Relaxed structures from a DFT study of the MnP-type PtSi(010) / 7.5 Cl atoms per nm² / MnP-type PtSi(010) junction

They can include metastable forms and reference structures, such as a clean host or a free molecule. Learned potentials proposed many of the starting structures, and made any amorphous part.

The stack (Cl5Pt57Si57), relaxed in r2SCAN under constraints:
119
Lattice="8.1829 0 0 0.4734 8.1692 0 0 0 41" pbc="T T F"
Pt 1.628 0.217 6.5
Pt 7.396 1.799 6.5
Si 4.985 1.96 6.5
Si 1.607 2.633 6.5
Pt 5.956 4.301 6.5
Pt 3.541 5.884 6.5
Si 1.13 6.044 6.5
Si 5.935 6.717 6.5
Si 0 0 8.305
Pt 5.772 0.16 8.305
Pt 3.357 1.743 8.305
Si 7.706 3.412 8.305
Si 4.328 4.084 8.305
Pt 1.917 4.245 8.305
Pt 7.685 5.827 8.305
Si 3.852 7.496 8.305
Pt 1.628 0.217 10.11
Pt 7.396 1.799 10.11
Si 4.985 1.96 10.11
Si 1.607 2.633 10.11
Pt 5.956 4.301 10.11
Pt 3.541 5.884 10.11
Si 1.13 6.044 10.11
Si 5.935 6.717 10.11
Si 8.169 0.016 11.906
Pt 5.749 0.169 11.917
Pt 3.355 1.767 11.921
Si 7.709 3.418 11.906
Si 4.312 4.088 11.904
Pt 1.896 4.25 11.924
Pt 7.679 5.849 11.901
Si 3.841 7.51 11.899
Pt 1.632 0.243 13.701
Pt 7.405 1.811 13.701
Si 4.99 1.969 13.734
Pt 5.955 4.297 13.68
Pt 3.531 5.886 13.695
Si 1.131 6.061 13.703
Si 5.929 6.717 13.718
Si 1.593 2.661 13.757
Si 3.861 7.565 15.421
Si 8.154 0.013 15.521
Pt 5.738 0.161 15.488
Si 7.726 3.419 15.54
Si 4.308 4.077 15.493
Pt 7.688 5.851 15.489
Pt 3.384 1.805 15.586
Pt 1.882 4.229 15.627
Pt 6.001 4.214 17.079
Pt 3.656 5.875 17.057
Pt 1.724 0.072 17.177
Pt 7.558 1.736 17.163
Si 1.198 6.059 17.21
Si 5.985 6.604 17.316
Si 5.115 2.057 17.372
Si 1.631 2.475 17.355
Si 3.95 7.771 18.675
Pt 5.648 0.28 18.79
Cl 0.51 5.678 19.114
Cl 2.441 3.093 19.167
Cl 3.731 5.887 20.699
Cl 6.367 3.888 20.819
Si 6.085 0.289 21.002
Cl 1.243 0.453 21.057
Si 6.757 4.81 22.633
Si 3.168 5.448 22.691
Pt 4.735 0.574 22.834
Si 2.294 0.861 22.798
Pt 7.494 7.083 22.767
Pt 0.948 4.711 22.946
Pt 3.262 3.01 22.971
Si 5.118 2.337 24.329
Pt 4.973 4.801 24.299
Si 5.873 7.073 24.444
Pt 3.414 7.209 24.372
Si 1.481 2.92 24.463
Pt 7.301 3.228 24.539
Si 1.07 6.448 24.471
Pt 0.561 0.674 24.603
Pt 4.643 0.719 26.165
Si 7.011 1.548 26.218
Pt 3.21 3.203 26.224
Si 6.557 4.948 26.209
Si 3.178 5.626 26.22
Si 2.258 0.885 26.255
Pt 0.82 4.822 26.317
Pt 7.491 7.28 26.261
Pt 0.604 0.67 28.023
Si 4.934 2.322 28.011
Si 1.58 3.014 28.029
Pt 7.333 3.148 28.045
Pt 4.93 4.747 28.015
Si 5.891 7.076 28.047
Pt 3.494 7.261 28.032
Si 1.112 6.428 28.066
Pt 4.645 0.709 29.834
Si 2.235 0.87 29.834
Si 7.039 1.543 29.834
Pt 3.205 3.211 29.834
Pt 0.791 4.794 29.834
Si 6.563 4.954 29.834
Si 3.184 5.627 29.834
Pt 7.533 7.296 29.834
Pt 0.607 0.653 31.639
Si 4.956 2.322 31.639
Si 1.578 2.995 31.639
Pt 7.35 3.155 31.639
Pt 4.935 4.738 31.639
Si 1.101 6.406 31.639
Si 5.906 7.079 31.639
Pt 3.495 7.24 31.639
Pt 4.645 0.709 33.444
Si 2.235 0.87 33.444
Si 7.039 1.543 33.444
Pt 3.205 3.211 33.444
Pt 0.791 4.794 33.444
Si 6.563 4.954 33.444
Si 3.184 5.627 33.444
Pt 7.533 7.296 33.444

The stack (Cl5Pt57Si57), relaxed in r2SCAN under constraints:
119
Lattice="8.1829 0 0 0.4734 8.1692 0 0 0 41" pbc="T T F"
Pt 1.628 0.217 6.5
Pt 7.396 1.799 6.5
Si 4.985 1.96 6.5
Si 1.607 2.633 6.5
Pt 5.956 4.301 6.5
Pt 3.541 5.884 6.5
Si 1.13 6.044 6.5
Si 5.935 6.717 6.5
Si 0 0 8.305
Pt 5.772 0.16 8.305
Pt 3.357 1.743 8.305
Si 7.706 3.412 8.305
Si 4.328 4.084 8.305
Pt 1.917 4.245 8.305
Pt 7.685 5.827 8.305
Si 3.852 7.496 8.305
Pt 1.628 0.217 10.11
Pt 7.396 1.799 10.11
Si 4.985 1.96 10.11
Si 1.607 2.633 10.11
Pt 5.956 4.301 10.11
Pt 3.541 5.884 10.11
Si 1.13 6.044 10.11
Si 5.935 6.717 10.11
Si 8.17 0.015 11.907
Pt 5.753 0.17 11.918
Pt 3.354 1.764 11.918
Si 7.709 3.417 11.908
Si 4.314 4.089 11.906
Pt 1.898 4.247 11.926
Pt 7.68 5.847 11.9
Si 3.843 7.508 11.9
Pt 1.626 0.236 13.702
Pt 7.409 1.812 13.705
Si 5 1.962 13.723
Pt 5.955 4.298 13.681
Pt 3.532 5.887 13.695
Si 1.129 6.059 13.704
Si 5.931 6.721 13.724
Si 1.597 2.658 13.76
Si 3.864 7.548 15.436
Si 8.162 0.008 15.539
Pt 5.751 0.163 15.51
Si 7.736 3.417 15.544
Si 4.304 4.078 15.492
Pt 7.684 5.849 15.491
Pt 3.381 1.789 15.55
Pt 1.888 4.231 15.625
Pt 6.002 4.202 17.071
Pt 3.646 5.863 17.081
Pt 1.731 0.067 17.2
Pt 7.605 1.749 17.184
Si 1.191 6.051 17.222
Si 5.145 2.025 17.309
Si 5.967 6.594 17.319
Si 1.684 2.473 17.356
Si 3.951 7.779 18.697
Pt 5.652 0.295 18.753
Cl 2.62 3.134 19.114
Cl 0.489 5.626 19.129
Cl 5.476 4.73 20.613
Cl 8.053 2.404 20.733
Si 6.333 0.836 20.869
Cl 3.05 7.173 21.018
Si 4.843 3.987 22.453
Si 0.241 3.462 22.634
Pt 6.849 7.386 22.628
Pt 4.904 1.575 22.658
Pt 0.969 5.671 22.713
Pt 2.617 3.238 22.791
Si 4.349 7.577 22.751
Pt 6.578 3.313 24.214
Pt 5.058 5.734 24.203
Si 6.679 0.832 24.27
Si 3.088 1.436 24.291
Si 2.684 4.972 24.336
Si 7.48 5.642 24.256
Pt 0.719 1.76 24.416
Pt 2.627 7.368 24.507
Pt 4.839 1.712 26.005
Si 0.426 0.065 26.091
Si 8.171 3.476 26.096
Si 4.788 4.142 26.054
Pt 0.905 5.79 26.117
Pt 6.724 7.387 26.128
Si 4.346 7.561 26.139
Pt 2.435 3.34 26.201
Si 6.543 0.846 27.914
Si 3.208 1.53 27.867
Pt 0.762 1.66 27.917
Pt 6.531 3.252 27.883
Si 2.714 4.942 27.945
Si 7.498 5.577 27.912
Pt 5.092 5.753 27.901
Pt 2.686 7.35 27.899
Si 0.46 0.046 29.706
Pt 4.809 1.715 29.706
Pt 2.394 3.298 29.706
Si 8.166 3.458 29.706
Si 4.788 4.131 29.706
Pt 0.954 5.8 29.706
Pt 6.722 7.382 29.706
Si 4.311 7.543 29.706
Si 6.559 0.825 31.511
Si 3.181 1.498 31.511
Pt 0.77 1.659 31.511
Pt 6.538 3.241 31.511
Si 2.705 4.91 31.511
Si 7.509 5.583 31.511
Pt 5.098 5.744 31.511
Pt 2.684 7.326 31.511
Si 0.46 0.046 33.316
Pt 4.809 1.715 33.316
Pt 2.394 3.298 33.316
Si 8.166 3.458 33.316
Si 4.788 4.131 33.316
Pt 0.954 5.8 33.316
Pt 6.722 7.382 33.316
Si 4.311 7.543 33.316

The stack (Cl5Pt57Si57), relaxed in r2SCAN under constraints:
119
Lattice="8.1829 0 0 0.4734 8.1692 0 0 0 41" pbc="T T F"
Pt 1.628 0.217 6.5
Pt 7.396 1.799 6.5
Si 4.985 1.96 6.5
Si 1.607 2.633 6.5
Pt 5.956 4.301 6.5
Pt 3.541 5.884 6.5
Si 1.13 6.044 6.5
Si 5.935 6.717 6.5
Si 0 0 8.305
Pt 5.772 0.16 8.305
Pt 3.357 1.743 8.305
Si 7.706 3.412 8.305
Si 4.328 4.084 8.305
Pt 1.917 4.245 8.305
Pt 7.685 5.827 8.305
Si 3.852 7.496 8.305
Pt 1.628 0.217 10.11
Pt 7.396 1.799 10.11
Si 4.985 1.96 10.11
Si 1.607 2.633 10.11
Pt 5.956 4.301 10.11
Pt 3.541 5.884 10.11
Si 1.13 6.044 10.11
Si 5.935 6.717 10.11
Si 8.175 0.014 11.908
Pt 5.753 0.164 11.916
Pt 3.357 1.762 11.922
Si 7.715 3.419 11.899
Si 4.314 4.088 11.906
Pt 1.899 4.248 11.924
Pt 7.681 5.843 11.905
Si 3.839 7.505 11.902
Pt 1.637 0.24 13.706
Pt 7.413 1.817 13.687
Si 4.987 1.971 13.733
Pt 5.957 4.291 13.694
Pt 3.529 5.876 13.698
Si 1.129 6.055 13.714
Si 5.927 6.701 13.702
Si 1.597 2.658 13.76
Pt 5.748 0.173 15.43
Si 3.871 7.558 15.42
Si 7.716 3.423 15.538
Si 4.306 4.069 15.504
Pt 7.682 5.854 15.512
Si 8.632 8.167 15.511
Pt 3.391 1.795 15.599
Pt 1.875 4.214 15.642
Pt 7.562 1.723 17.146
Pt 5.996 4.2 17.094
Pt 3.645 5.868 17.052
Pt 1.726 0.077 17.179
Si 1.191 6.055 17.236
Si 5.981 6.621 17.295
Si 5.151 2.016 17.357
Si 1.645 2.471 17.378
Si 3.917 7.68 18.679
Pt 5.569 0.281 18.862
Cl 2.544 3.107 19.147
Cl 0.491 5.698 19.151
Cl 7.929 2.737 20.917
Cl 5.252 4.748 20.96
Si 5.653 0.805 21.083
Cl 1.969 0.047 21.308
Si 4.906 3.841 22.797
Pt 4.192 1.559 22.869
Si 0.312 3.215 22.855
Si 1.23 7.775 22.966
Pt 7.025 8.075 22.962
Pt 2.541 3.939 23.118
Pt 8.429 5.629 23.154
Pt 6.693 3.836 24.449
Si 6.547 6.332 24.48
Pt 0.093 1.455 24.574
Si 5.809 1.534 24.572
Si 2.439 2.205 24.641
Si 2.018 5.728 24.641
Pt 4.377 5.416 24.719
Pt 2.936 7.979 24.785
Pt 4.195 1.365 26.405
Si 0.321 3.031 26.4
Si 5.13 3.689 26.369
Pt 8.466 5.448 26.391
Si 4.68 7.096 26.392
Si 1.235 7.769 26.428
Pt 7.037 7.935 26.374
Pt 2.684 3.825 26.497
Pt 8.189 1.396 28.211
Si 5.787 1.571 28.212
Si 2.391 2.217 28.24
Pt 6.749 3.904 28.182
Pt 4.349 5.499 28.22
Si 1.918 5.636 28.196
Si 6.746 6.324 28.191
Pt 2.898 7.978 28.186
Pt 4.15 1.354 30.005
Si 0.316 3.023 30.005
Si 5.121 3.696 30.005
Pt 2.71 3.856 30.005
Pt 8.478 5.439 30.005
Si 4.645 7.107 30.005
Si 1.266 7.78 30.005
Pt 7.038 7.941 30.005
Pt 8.189 1.41 31.811
Si 5.778 1.571 31.811
Si 2.4 2.244 31.811
Pt 6.749 3.912 31.811
Pt 4.334 5.495 31.811
Si 1.923 5.656 31.811
Si 6.728 6.328 31.811
Pt 2.894 7.997 31.811
Pt 4.15 1.354 33.616
Si 0.316 3.023 33.616
Si 5.121 3.696 33.616
Pt 2.71 3.856 33.616
Pt 8.478 5.439 33.616
Si 4.645 7.107 33.616
Si 1.266 7.78 33.616
Pt 7.038 7.941 33.616

The stack (Cl5Pt57Si57), relaxed in r2SCAN under constraints:
119
Lattice="8.1829 0 0 0.4734 8.1692 0 0 0 41" pbc="T T F"
Pt 1.628 0.217 6.5
Pt 7.396 1.799 6.5
Si 4.985 1.96 6.5
Si 1.607 2.633 6.5
Pt 5.956 4.301 6.5
Pt 3.541 5.884 6.5
Si 1.13 6.044 6.5
Si 5.935 6.717 6.5
Si 0 0 8.305
Pt 5.772 0.16 8.305
Pt 3.357 1.743 8.305
Si 7.706 3.412 8.305
Si 4.328 4.084 8.305
Pt 1.917 4.245 8.305
Pt 7.685 5.827 8.305
Si 3.852 7.496 8.305
Pt 1.628 0.217 10.11
Pt 7.396 1.799 10.11
Si 4.985 1.96 10.11
Si 1.607 2.633 10.11
Pt 5.956 4.301 10.11
Pt 3.541 5.884 10.11
Si 1.13 6.044 10.11
Si 5.935 6.717 10.11
Si 8.17 0.008 11.907
Pt 5.751 0.162 11.911
Pt 3.359 1.763 11.928
Si 7.682 3.423 11.907
Si 4.323 4.093 11.909
Pt 1.894 4.244 11.896
Pt 7.686 5.849 11.926
Si 3.857 7.516 11.89
Pt 3.557 5.908 13.646
Pt 1.631 0.215 13.705
Pt 7.372 1.783 13.686
Si 1.58 2.601 13.669
Pt 5.96 4.309 13.704
Si 1.117 6.074 13.742
Si 5.923 6.73 13.743
Si 4.967 1.968 13.764
Pt 1.882 4.267 15.328
Si 7.771 3.447 15.475
Si 4.282 4.065 15.486
Si 3.827 7.539 15.519
Si 8.622 8.156 15.513
Pt 5.711 0.136 15.606
Pt 3.341 1.799 15.611
Pt 7.714 5.882 15.615
Pt 7.573 1.743 17.04
Pt 6.033 4.117 17.013
Pt 3.664 5.79 17.042
Pt 1.65 0.061 17.106
Si 5.132 1.953 17.262
Si 1.599 2.605 17.341
Si 5.921 6.526 17.284
Si 1.254 6.015 17.368
Pt 1.734 4.334 18.989
Cl 4.513 1.463 19.173
Cl 6.63 6.872 19.205
Cl 8.21 1.313 20.655
Cl 3.159 7.164 20.815
Si 2.331 3.221 20.912
Si 1.282 5.689 20.891
Cl 5.907 3.851 21.129
Si 7.612 0.658 22.557
Si 2.998 0.085 22.701
Pt 3.7 2.351 22.669
Pt 8.123 6.425 22.698
Si 7.065 4.271 22.82
Pt 1.359 4.064 22.864
Pt 5.845 8.133 22.905
Pt 1.161 0.049 24.281
Pt 7.803 2.433 24.323
Si 2.098 2.341 24.408
Si 1.733 5.806 24.425
Si 6.376 6.316 24.398
Si 5.451 1.674 24.468
Pt 3.997 6.651 24.548
Pt 5.403 4.059 24.624
Si 2.76 0.187 26.219
Si 7.558 0.872 26.188
Pt 1.305 4.125 26.191
Si 3.678 4.961 26.215
Pt 8.07 6.624 26.178
Pt 5.208 0.067 26.327
Pt 3.68 2.518 26.257
Si 7.107 4.289 26.266
Si 2.075 2.315 28.043
Pt 7.864 2.489 28.013
Pt 5.449 4.078 28.03
Si 1.602 5.727 28.023
Si 6.437 6.423 28.013
Pt 4.002 6.558 28.042
Pt 1.591 8.147 28.015
Si 5.489 1.665 28.071
Pt 5.164 0.027 29.831
Si 2.754 0.188 29.831
Si 7.558 0.861 29.831
Pt 3.724 2.529 29.831
Pt 1.31 4.112 29.831
Si 7.082 4.272 29.831
Si 3.703 4.945 29.831
Pt 8.053 6.614 29.831
Si 5.475 1.64 31.637
Si 2.097 2.312 31.637
Pt 7.869 2.473 31.637
Pt 5.454 4.055 31.637
Si 1.62 5.724 31.637
Si 6.425 6.397 31.637
Pt 4.014 6.558 31.637
Pt 1.599 8.14 31.637
Pt 5.164 0.027 33.442
Si 2.754 0.188 33.442
Si 7.558 0.861 33.442
Pt 3.724 2.529 33.442
Pt 1.31 4.112 33.442
Si 7.082 4.272 33.442
Si 3.703 4.945 33.442
Pt 8.053 6.614 33.442

The stack (Cl5Pt56Si56), relaxed in r2SCAN under constraints:
117
Lattice="8.1829 0 0 0.4734 8.1692 0 0 0 41" pbc="T T F"
Pt 1.628 0.217 6.5
Pt 7.396 1.799 6.5
Si 4.985 1.96 6.5
Si 1.607 2.633 6.5
Pt 5.956 4.301 6.5
Pt 3.541 5.884 6.5
Si 1.13 6.044 6.5
Si 5.935 6.717 6.5
Si 0 0 8.305
Pt 5.772 0.16 8.305
Pt 3.357 1.743 8.305
Si 7.706 3.412 8.305
Si 4.328 4.084 8.305
Pt 1.917 4.245 8.305
Pt 7.685 5.827 8.305
Si 3.852 7.496 8.305
Pt 1.628 0.217 10.11
Pt 7.396 1.799 10.11
Si 4.985 1.96 10.11
Si 1.607 2.633 10.11
Pt 5.956 4.301 10.11
Pt 3.541 5.884 10.11
Si 1.13 6.044 10.11
Si 5.935 6.717 10.11
Pt 5.775 0.194 11.94
Pt 3.343 1.765 11.894
Si 4.309 4.085 11.883
Pt 1.891 4.241 11.893
Pt 7.681 5.829 11.921
Si 3.852 7.522 11.888
Si 8.636 8.164 11.892
Si 7.688 3.382 11.97
Pt 5.928 4.271 13.633
Pt 3.546 5.892 13.632
Pt 1.601 0.197 13.653
Si 5.017 1.958 13.699
Si 1.598 2.644 13.725
Si 1.118 6.038 13.733
Si 5.952 6.705 13.719
Pt 7.428 1.817 13.899
Pt 3.355 1.767 15.439
Si 3.907 7.5 15.418
Si 4.289 4.051 15.475
Pt 1.926 4.294 15.488
Pt 7.685 5.792 15.526
Si 8.616 8.163 15.545
Pt 5.782 0.156 15.574
Si 7.793 3.267 15.828
Pt 1.749 0.028 17.014
Si 1.433 2.352 17.042
Pt 5.989 4.108 17.034
Pt 3.688 5.83 17.072
Si 5.186 1.946 17.18
Si 1.244 6.057 17.218
Si 5.991 6.504 17.276
Pt 4.315 0.095 18.245
Cl 1.873 2.926 18.971
Cl 0.387 5.756 19.093
Cl 6.939 2.736 20.28
Si 4.447 0.471 20.439
Cl 4.334 4.807 20.383
Cl 1.045 0.178 20.746
Pt 3.186 1.571 22.245
Si 7.511 3.257 22.206
Si 3.927 3.86 22.187
Si 8.431 7.853 22.34
Pt 6.015 8.126 22.349
Pt 1.559 3.986 22.482
Pt 7.454 5.694 22.495
Pt 5.726 3.893 23.825
Si 5.577 6.36 23.848
Pt 7.285 1.503 23.921
Si 4.805 1.613 23.948
Si 1.453 2.252 24.011
Si 1.039 5.78 23.999
Pt 3.399 5.457 24.086
Pt 1.958 8.028 24.175
Si 4.148 3.745 25.748
Pt 6.058 7.975 25.702
Pt 3.219 1.414 25.796
Si 7.522 3.075 25.761
Pt 7.49 5.494 25.754
Si 3.699 7.141 25.762
Si 8.439 7.812 25.806
Pt 1.7 3.871 25.86
Si 5.769 6.377 27.549
Pt 7.208 1.437 27.57
Si 4.814 1.62 27.586
Si 1.408 2.267 27.607
Pt 5.776 3.952 27.552
Pt 3.37 5.546 27.587
Si 0.939 5.681 27.566
Pt 1.918 8.026 27.564
Pt 3.17 1.401 29.373
Si 7.519 3.069 29.373
Si 4.141 3.742 29.373
Pt 1.73 3.903 29.373
Pt 7.498 5.485 29.373
Si 3.664 7.154 29.373
Si 8.469 7.827 29.373
Pt 6.058 7.988 29.373
Pt 7.209 1.457 31.178
Si 4.798 1.618 31.178
Si 1.419 2.29 31.178
Pt 5.769 3.959 31.178
Pt 3.354 5.542 31.178
Si 0.943 5.702 31.178
Si 5.748 6.375 31.178
Pt 1.914 8.044 31.178
Pt 3.17 1.401 32.983
Si 7.519 3.069 32.983
Si 4.141 3.742 32.983
Pt 1.73 3.903 32.983
Pt 7.498 5.485 32.983
Si 3.664 7.154 32.983
Si 8.469 7.827 32.983
Pt 6.058 7.988 32.983

The stack (Cl5Pt57Si57), relaxed in r2SCAN under constraints:
119
Lattice="8.1829 0 0 0.4734 8.1692 0 0 0 41" pbc="T T F"
Pt 1.628 0.217 6.5
Pt 7.396 1.799 6.5
Si 4.985 1.96 6.5
Si 1.607 2.633 6.5
Pt 5.956 4.301 6.5
Pt 3.541 5.884 6.5
Si 1.13 6.044 6.5
Si 5.935 6.717 6.5
Si 0 0 8.305
Pt 5.772 0.16 8.305
Pt 3.357 1.743 8.305
Si 7.706 3.412 8.305
Si 4.328 4.084 8.305
Pt 1.917 4.245 8.305
Pt 7.685 5.827 8.305
Si 3.852 7.496 8.305
Pt 1.628 0.217 10.11
Pt 7.396 1.799 10.11
Si 4.985 1.96 10.11
Si 1.607 2.633 10.11
Pt 5.956 4.301 10.11
Pt 3.541 5.884 10.11
Si 1.13 6.044 10.11
Si 5.935 6.717 10.11
Si 8.168 0.011 11.906
Pt 5.746 0.163 11.909
Pt 3.356 1.767 11.925
Si 7.695 3.426 11.903
Si 4.317 4.096 11.908
Pt 1.898 4.252 11.904
Pt 7.685 5.847 11.915
Si 3.84 7.506 11.91
Pt 1.635 0.231 13.689
Pt 7.382 1.798 13.68
Si 4.976 1.97 13.748
Si 1.589 2.634 13.706
Pt 5.95 4.315 13.704
Pt 3.534 5.885 13.706
Si 1.122 6.061 13.729
Si 5.917 6.734 13.723
Si 8.141 0.004 15.483
Si 7.678 3.459 15.488
Si 4.332 4.021 15.526
Pt 1.868 4.201 15.531
Pt 7.678 5.88 15.547
Si 3.868 7.527 15.496
Pt 5.74 0.16 15.56
Pt 3.41 1.762 15.64
Pt 1.671 0.006 17.049
Pt 3.653 5.763 17.012
Pt 7.55 1.757 17.066
Si 1.625 2.436 17.163
Pt 6.028 4.18 17.158
Si 1.249 5.994 17.217
Si 5.859 6.578 17.207
Si 5.138 1.974 17.422
Cl 2.357 2.908 19.134
Cl 0.511 5.421 19.076
Cl 6.027 7.313 19.178
Si 4.745 2.489 19.817
Cl 7.703 1.727 20.011
Pt 5.104 4.756 19.951
Cl 2.516 7.841 20.039
Si 3.38 5 21.731
Si 6.627 4.569 21.769
Si 2.434 0.424 21.946
Si 7.04 1.026 21.879
Pt 4.641 1.305 21.915
Pt 0.78 5.245 21.996
Pt 2.329 2.881 22.13
Pt 6.663 6.987 22.121
Pt 6.454 2.826 23.536
Pt 0.631 1.142 23.579
Si 0.605 3.596 23.616
Pt 2.619 6.814 23.573
Si 8.406 6.972 23.636
Si 4.917 7.707 23.587
Si 4.043 2.973 23.686
Pt 4.993 5.261 23.691
Si 2.397 0.285 25.39
Si 7.214 0.957 25.402
Pt 4.801 1.14 25.405
Si 6.745 4.392 25.401
Si 3.344 5.037 25.436
Pt 0.945 5.211 25.431
Pt 2.378 2.7 25.498
Pt 6.723 6.816 25.478
Pt 0.648 1.165 27.242
Pt 6.439 2.766 27.2
Si 0.631 3.593 27.229
Pt 4.981 5.258 27.236
Pt 2.581 6.855 27.21
Si 8.348 7.019 27.246
Si 4.968 7.69 27.218
Si 4.028 2.922 27.251
Si 2.397 0.299 29.028
Si 7.201 0.972 29.028
Pt 4.79 1.132 29.028
Pt 2.376 2.715 29.028
Si 6.725 4.383 29.028
Si 3.346 5.056 29.028
Pt 0.936 5.217 29.028
Pt 6.704 6.799 29.028
Pt 0.646 1.188 30.833
Pt 6.414 2.771 30.833
Si 4.003 2.931 30.833
Si 0.625 3.604 30.833
Pt 4.974 5.273 30.833
Pt 2.559 6.855 30.833
Si 8.332 7.016 30.833
Si 4.953 7.689 30.833
Si 2.397 0.299 32.638
Si 7.201 0.972 32.638
Pt 4.79 1.132 32.638
Pt 2.376 2.715 32.638
Si 6.725 4.383 32.638
Si 3.346 5.056 32.638
Pt 0.936 5.217 32.638
Pt 6.704 6.799 32.638

The stack (Cl5Pt57Si57), relaxed in r2SCAN under constraints:
119
Lattice="8.1829 0 0 0.4734 8.1692 0 0 0 41" pbc="T T F"
Pt 1.628 0.217 6.5
Pt 7.396 1.799 6.5
Si 4.985 1.96 6.5
Si 1.607 2.633 6.5
Pt 5.956 4.301 6.5
Pt 3.541 5.884 6.5
Si 1.13 6.044 6.5
Si 5.935 6.717 6.5
Si 0 0 8.305
Pt 5.772 0.16 8.305
Pt 3.357 1.743 8.305
Si 7.706 3.412 8.305
Si 4.328 4.084 8.305
Pt 1.917 4.245 8.305
Pt 7.685 5.827 8.305
Si 3.852 7.496 8.305
Pt 1.628 0.217 10.11
Pt 7.396 1.799 10.11
Si 4.985 1.96 10.11
Si 1.607 2.633 10.11
Pt 5.956 4.301 10.11
Pt 3.541 5.884 10.11
Si 1.13 6.044 10.11
Si 5.935 6.717 10.11
Si 8.183 0.025 11.922
Pt 5.749 0.153 11.888
Si 7.707 3.431 11.886
Si 4.311 4.082 11.895
Pt 1.912 4.266 11.89
Pt 7.686 5.851 11.928
Si 3.829 7.501 11.928
Pt 3.353 1.756 11.952
Pt 7.413 1.809 13.634
Pt 1.646 0.212 13.741
Si 1.594 2.619 13.687
Pt 5.911 4.293 13.677
Si 1.156 6.065 13.687
Si 5.894 6.746 13.732
Si 4.973 1.948 13.771
Pt 3.537 5.897 13.763
Pt 7.633 5.875 15.324
Pt 5.677 0.228 15.426
Si 7.666 3.458 15.458
Si 4.311 4.061 15.501
Pt 1.823 4.19 15.492
Si 8.529 8.127 15.488
Si 3.963 7.529 15.615
Pt 3.418 1.815 15.746
Pt 1.635 0.002 17.003
Pt 7.478 1.742 17.008
Pt 3.538 5.731 17.038
Pt 5.968 4.252 17.133
Si 1.134 6.007 17.123
Si 1.547 2.433 17.196
Si 5.15 1.992 17.48
Cl 8.335 5.44 18.873
Si 4.819 5.576 18.918
Cl 2.123 2.932 19.143
Cl 5.819 7.351 19.362
Si 4.931 2.261 19.946
Cl 7.31 1.862 20.212
Cl 2.13 7.977 20.352
Pt 4.527 4.393 20.823
Si 2.104 0.636 22.217
Si 6.73 1.176 22.217
Pt 4.341 1.494 22.209
Si 6.38 4.709 22.194
Si 2.801 5.299 22.163
Pt 1.962 3.067 22.439
Pt 0.412 5.456 22.402
Pt 6.315 7.167 22.413
Pt 0.294 1.307 23.877
Pt 6.117 2.964 23.947
Pt 2.247 7.048 23.923
Si 4.56 7.905 23.884
Si 3.69 3.136 24.009
Si 0.273 3.744 23.995
Pt 4.623 5.448 23.958
Si 8.01 7.19 24.004
Si 6.872 1.136 25.737
Pt 4.453 1.302 25.739
Si 3.005 5.226 25.748
Si 2.062 0.474 25.753
Pt 2.026 2.879 25.812
Si 6.371 4.575 25.754
Pt 0.592 5.398 25.778
Pt 6.366 6.989 25.821
Pt 0.298 1.341 27.571
Pt 6.081 2.939 27.552
Si 3.669 3.103 27.585
Si 0.28 3.767 27.566
Pt 4.629 5.431 27.567
Pt 2.232 7.027 27.557
Si 7.996 7.196 27.586
Si 4.613 7.863 27.561
Si 2.043 0.473 29.367
Si 6.847 1.146 29.367
Pt 4.436 1.307 29.367
Pt 2.022 2.889 29.367
Si 6.371 4.558 29.367
Si 2.992 5.231 29.367
Pt 0.582 5.392 29.367
Pt 6.35 6.974 29.367
Pt 0.292 1.363 31.172
Pt 6.06 2.945 31.172
Si 3.649 3.106 31.172
Si 0.271 3.779 31.172
Pt 4.62 5.448 31.172
Pt 2.205 7.03 31.172
Si 7.977 7.191 31.172
Si 4.599 7.864 31.172
Si 2.043 0.473 32.977
Si 6.847 1.146 32.977
Pt 4.436 1.307 32.977
Pt 2.022 2.889 32.977
Si 6.371 4.558 32.977
Si 2.992 5.231 32.977
Pt 0.582 5.392 32.977
Pt 6.35 6.974 32.977
